Relaxed structures: Ca5Ag2Cd

In Ca5Ag2Cd, one Ag atom in 8 was replaced by Mg, In or Hg. All runs used one cell of 32 atoms, in which the atoms and the lattice relaxed.

Ca5Ag2Cd (Fmmm), relaxed in r2SCAN:
{"group": "Fmmm", "cell": {"a": 11.441, "b": 11.446, "c": 14.86}, "sites": [["Ag", "8g", 0.1245, 0, 0], ["Ag", "8h", 0, 0.1238, 0.5], ["Ca", "8e", 0.25, 0.25, 0], ["Ca", "16m", 0, 0.1677, 0.1432], ["Ca", "16n", 0.1679, 0, 0.3568], ["Cd", "8f", 0.25, 0.25, 0.25]]}

Ca5Ag2Cd (Fmmm), relaxed in PBEsol:
{"group": "Fmmm", "cell": {"a": 11.307, "b": 11.315, "c": 14.626}, "sites": [["Ag", "8g", 0.1251, 0, 0], ["Ag", "8h", 0, 0.1245, 0.5], ["Ca", "8e", 0.25, 0.25, 0], ["Ca", "16m", 0, 0.1672, 0.143], ["Ca", "16n", 0.1674, 0, 0.357], ["Cd", "8f", 0.25, 0.25, 0.25]]}

Mg substituting for Ag in Ca5Ag2Cd (Fmmm), 1 in 8, relaxed in r2SCAN:
{"group": "Amm2", "cell": {"a": 11.497, "b": 14.972, "c": 11.477}, "sites": [["Ag", "2a", 0, 0, 0.1236], ["Ag", "2a", 0, 0, 0.3733], ["Ag", "2b", 0.5, 0, 0.8732], ["Ag", "4c", 0.1237, 0, 0.7506], ["Ag", "4c", 0.3768, 0, 0.2494], ["Ca", "4c", 0.2449, 0, 0.4978], ["Ca", "4c", 0.2517, 0, 0.9998], ["Ca", "4d", 0, 0.1432, 0.9183], ["Ca", "4d", 0, 0.1435, 0.583], ["Ca", "4e", 0.5, 0.1444, 0.0802], ["Ca", "4e", 0.5, 0.1459, 0.4108], ["Ca", "8f", 0.1664, 0.1417, 0.2485], ["Ca", "8f", 0.3262, 0.1476, 0.7549], ["Cd", "8f", 0.2488, 0.248, 0.5013], ["Mg", "2b", 0.5, 0, 0.6316]]}

Mg substituting for Ag in Ca5Ag2Cd (Fmmm), 1 in 8, relaxed in PBEsol:
{"group": "Amm2", "cell": {"a": 11.359, "b": 14.73, "c": 11.347}, "sites": [["Ag", "2a", 0, 0, 0.1231], ["Ag", "2a", 0, 0, 0.374], ["Ag", "2b", 0.5, 0, 0.8733], ["Ag", "4c", 0.1245, 0, 0.7506], ["Ag", "4c", 0.3761, 0, 0.2492], ["Ca", "4c", 0.2449, 0, 0.4977], ["Ca", "4c", 0.2511, 0, 0.9998], ["Ca", "4d", 0, 0.1431, 0.5835], ["Ca", "4d", 0, 0.1432, 0.9179], ["Ca", "4e", 0.5, 0.1442, 0.0804], ["Ca", "4e", 0.5, 0.1463, 0.4094], ["Ca", "8f", 0.166, 0.1415, 0.2486], ["Ca", "8f", 0.3264, 0.1474, 0.7555], ["Cd", "8f", 0.2491, 0.2477, 0.5016], ["Mg", "2b", 0.5, 0, 0.6299]]}

Mg substituting for Ag in Ca5Ag2Cd (Fmmm), 1 in 8, relaxed in HSE06:
{"group": "Amm2", "cell": {"a": 11.633, "b": 15.139, "c": 11.605}, "sites": [["Ag", "2a", 0, 0, 0.1232], ["Ag", "2a", 0, 0, 0.374], ["Ag", "2b", 0.5, 0, 0.873], ["Ag", "4c", 0.1239, 0, 0.7505], ["Ag", "4c", 0.3768, 0, 0.2493], ["Ca", "4c", 0.2457, 0, 0.4982], ["Ca", "4c", 0.2514, 0, 0.9996], ["Ca", "4d", 0, 0.1438, 0.918], ["Ca", "4d", 0, 0.1439, 0.5832], ["Ca", "4e", 0.5, 0.1447, 0.0804], ["Ca", "4e", 0.5, 0.1461, 0.4115], ["Ca", "8f", 0.1662, 0.1421, 0.2486], ["Ca", "8f", 0.3272, 0.148, 0.7545], ["Cd", "8f", 0.249, 0.2481, 0.5012], ["Mg", "2b", 0.5, 0, 0.6312]]}

In substituting for Ag in Ca5Ag2Cd (Fmmm), 1 in 8, relaxed in r2SCAN:
{"group": "Amm2", "cell": {"a": 11.474, "b": 14.966, "c": 11.461}, "sites": [["Ag", "2a", 0, 0, 0.1246], ["Ag", "2a", 0, 0, 0.3742], ["Ag", "2b", 0.5, 0, 0.876], ["Ag", "4c", 0.1235, 0, 0.7508], ["Ag", "4c", 0.3764, 0, 0.251], ["Ca", "4c", 0.2484, 0, 0.4999], ["Ca", "4c", 0.2514, 0, 0.0004], ["Ca", "4d", 0, 0.143, 0.9183], ["Ca", "4d", 0, 0.1436, 0.583], ["Ca", "4e", 0.5, 0.1432, 0.0819], ["Ca", "4e", 0.5, 0.1455, 0.4158], ["Ca", "8f", 0.1667, 0.1428, 0.2496], ["Ca", "8f", 0.3296, 0.1454, 0.7507], ["Cd", "8f", 0.2487, 0.2485, 0.9992], ["In", "2b", 0.5, 0, 0.6253]]}

In substituting for Ag in Ca5Ag2Cd (Fmmm), 1 in 8, relaxed in PBEsol:
{"group": "Amm2", "cell": {"a": 11.347, "b": 14.709, "c": 11.335}, "sites": [["Ag", "2a", 0, 0, 0.124], ["Ag", "2a", 0, 0, 0.375], ["Ag", "2b", 0.5, 0, 0.876], ["Ag", "4c", 0.1245, 0, 0.751], ["Ag", "4c", 0.3758, 0, 0.2506], ["Ca", "4c", 0.2482, 0, 0.4996], ["Ca", "4c", 0.2514, 0, 0.0003], ["Ca", "4d", 0, 0.143, 0.9181], ["Ca", "4d", 0, 0.1432, 0.5838], ["Ca", "4e", 0.5, 0.1434, 0.082], ["Ca", "4e", 0.5, 0.1456, 0.414], ["Ca", "8f", 0.1661, 0.1425, 0.2495], ["Ca", "8f", 0.3297, 0.1454, 0.7514], ["Cd", "8f", 0.2488, 0.2491, 0.9995], ["In", "2b", 0.5, 0, 0.6243]]}

In substituting for Ag in Ca5Ag2Cd (Fmmm), 1 in 8, relaxed in HSE06:
{"group": "Amm2", "cell": {"a": 11.617, "b": 15.108, "c": 11.597}, "sites": [["Ag", "2a", 0, 0, 0.1241], ["Ag", "2a", 0, 0, 0.3748], ["Ag", "2b", 0.5, 0, 0.8757], ["Ag", "4c", 0.1238, 0, 0.7506], ["Ag", "4c", 0.3764, 0, 0.2513], ["Ca", "4c", 0.2491, 0, 0.5003], ["Ca", "4c", 0.2512, 0, 0.0001], ["Ca", "4d", 0, 0.1435, 0.9178], ["Ca", "4d", 0, 0.144, 0.5831], ["Ca", "4e", 0.5, 0.1433, 0.0823], ["Ca", "4e", 0.5, 0.1455, 0.4167], ["Ca", "8f", 0.1664, 0.1432, 0.2497], ["Ca", "8f", 0.3305, 0.146, 0.7502], ["Cd", "8f", 0.2489, 0.2483, 0.9989], ["In", "2b", 0.5, 0, 0.6259]]}

Hg substituting for Ag in Ca5Ag2Cd (Fmmm), 1 in 8, relaxed in r2SCAN:
{"group": "Amm2", "cell": {"a": 11.46, "b": 14.874, "c": 11.467}, "sites": [["Ag", "2a", 0, 0, 0.1251], ["Ag", "2a", 0, 0, 0.3743], ["Ag", "2b", 0.5, 0, 0.8774], ["Ag", "4c", 0.1239, 0, 0.7507], ["Ag", "4c", 0.3763, 0, 0.2502], ["Ca", "4c", 0.2497, 0, 0.4995], ["Ca", "4c", 0.251, 0, 0.0008], ["Ca", "4d", 0, 0.143, 0.5828], ["Ca", "4d", 0, 0.1431, 0.9182], ["Ca", "4e", 0.5, 0.1437, 0.0825], ["Ca", "4e", 0.5, 0.1444, 0.4163], ["Ca", "8f", 0.1673, 0.1431, 0.2498], ["Ca", "8f", 0.3317, 0.1435, 0.7503], ["Cd", "8f", 0.2498, 0.2498, 0.9998], ["Hg", "2b", 0.5, 0, 0.6217]]}

Hg substituting for Ag in Ca5Ag2Cd (Fmmm), 1 in 8, relaxed in PBEsol:
{"group": "Amm2", "cell": {"a": 11.328, "b": 14.639, "c": 11.338}, "sites": [["Ag", "2a", 0, 0, 0.1245], ["Ag", "2a", 0, 0, 0.375], ["Ag", "2b", 0.5, 0, 0.8779], ["Ag", "4c", 0.1247, 0, 0.7507], ["Ag", "4c", 0.3756, 0, 0.2499], ["Ca", "4c", 0.2493, 0, 0.4994], ["Ca", "4c", 0.2508, 0, 0.0007], ["Ca", "4d", 0, 0.1428, 0.5833], ["Ca", "4d", 0, 0.1431, 0.9178], ["Ca", "4e", 0.5, 0.1437, 0.0827], ["Ca", "4e", 0.5, 0.1445, 0.415], ["Ca", "8f", 0.1667, 0.1429, 0.2497], ["Ca", "8f", 0.3318, 0.1437, 0.7509], ["Cd", "8f", 0.2499, 0.2499, 0.5], ["Hg", "2b", 0.5, 0, 0.6213]]}

Hg substituting for Ag in Ca5Ag2Cd (Fmmm), 1 in 8, relaxed in HSE06:
{"group": "Amm2", "cell": {"a": 11.606, "b": 15.029, "c": 11.604}, "sites": [["Ag", "2a", 0, 0, 0.1247], ["Ag", "2a", 0, 0, 0.3747], ["Ag", "2b", 0.5, 0, 0.8771], ["Ag", "4c", 0.1241, 0, 0.7506], ["Ag", "4c", 0.3763, 0, 0.2503], ["Ca", "4c", 0.2499, 0, 0.4997], ["Ca", "4c", 0.251, 0, 0.0006], ["Ca", "4d", 0, 0.1435, 0.583], ["Ca", "4d", 0, 0.1436, 0.9178], ["Ca", "4e", 0.5, 0.144, 0.0828], ["Ca", "4e", 0.5, 0.1446, 0.4165], ["Ca", "8f", 0.167, 0.1435, 0.2498], ["Ca", "8f", 0.3323, 0.1441, 0.7502], ["Cd", "8f", 0.2499, 0.2498, 0.9998], ["Hg", "2b", 0.5, 0, 0.622]]}
